Relaxed crystal structures

Sr16Ge7O29(CO3) (P1), no spin, relaxed in r2SCANh:
{"group": "P1", "cell": {"a": 9.263, "b": 11.086, "c": 9.217, "alpha": 73.42, "beta": 101.41, "gamma": 72.75}, "sites": [["Sr", "1a", 0.5081, 0.7, 0.5109], ["Sr", "1a", 0.9983, 0.3038, 0.9923], ["Sr", "1a", 0.2311, 0.8077, 0.7415], ["Sr", "1a", 0.256, 0.2024, 0.7584], ["Sr", "1a", 0.3467, 0.4149, 0.9602], ["Sr", "1a", 0.1868, 0.562, 0.5307], ["Sr", "1a", 0.7633, 0.083, 0.9223], ["Sr", "1a", 0.7218, 0.9261, 0.5777], ["Sr", "1a", 0.0137, 0.7005, 0.0145], ["Sr", "1a", 0.4869, 0.2997, 0.5168], ["Sr", "1a", 0.7454, 0.802, 0.2476], ["Sr", "1a", 0.761, 0.2049, 0.2687], ["Sr", "1a", 0.8253, 0.4341, 0.4815], ["Sr", "1a", 0.6843, 0.5756, 1.0319], ["Sr", "1a", 0.2723, 0.0714, 0.4309], ["Sr", "1a", 0.2296, 0.9344, 0.0816], ["C", "1a", 0.6182, 0.4415, 0.8009], ["Ge", "1a", 0.9409, 0.5835, 0.7227], ["Ge", "1a", 0.4721, 0.0849, 0.1949], ["Ge", "1a", 0.0296, 0.9215, 0.3175], ["Ge", "1a", 0.0689, 0.4176, 0.277], ["Ge", "1a", 0.4399, 0.5812, 0.2174], ["Ge", "1a", 0.963, 0.0862, 0.6892], ["Ge", "1a", 0.5317, 0.9148, 0.8223], ["O", "1a", 0.9842, 0.8669, 0.1586], ["O", "1a", 0.5124, 0.1399, 0.354], ["O", "1a", 0.1027, 0.6358, 0.7599], ["O", "1a", 0.3809, 0.3601, 0.7277], ["O", "1a", 0.5493, 0.068, 0.7209], ["O", "1a", 0.9458, 0.9295, 0.7794], ["O", "1a", 0.0248, 0.4231, 0.711], ["O", "1a", 0.5097, 0.5504, 0.7954], ["O", "1a", 0.8795, 0.9405, 0.4046], ["O", "1a", 0.6234, 0.0782, 0.1091], ["O", "1a", 0.3724, 0.5547, 0.3814], ["O", "1a", 0.1542, 0.4388, 0.1253], ["O", "1a", 0.7929, 0.6887, 0.5412], ["O", "1a", 0.6936, 0.3428, 0.9372], ["O", "1a", 0.2153, 0.8145, 0.4584], ["O", "1a", 0.2875, 0.1826, 0.0509], ["O", "1a", 0.4858, 0.8532, 0.6692], ["O", "1a", 0.008, 0.1375, 0.851], ["O", "1a", 0.5978, 0.6368, 0.2682], ["O", "1a", 0.9076, 0.3652, 0.2322], ["O", "1a", 0.0401, 0.0802, 0.2206], ["O", "1a", 0.4682, 0.9235, 0.2915], ["O", "1a", 0.5379, 0.4317, 0.1889], ["O", "1a", 0.9714, 0.5735, 0.2964], ["O", "1a", 0.3759, 0.9409, 0.9003], ["O", "1a", 0.1145, 0.0622, 0.6044], ["O", "1a", 0.8595, 0.571, 0.8767], ["O", "1a", 0.6599, 0.4381, 0.6779], ["O", "1a", 0.2927, 0.6989, 0.0411], ["O", "1a", 0.2059, 0.3029, 0.4591], ["O", "1a", 0.7128, 0.809, 0.9686], ["O", "1a", 0.7838, 0.2057, 0.5468]]}
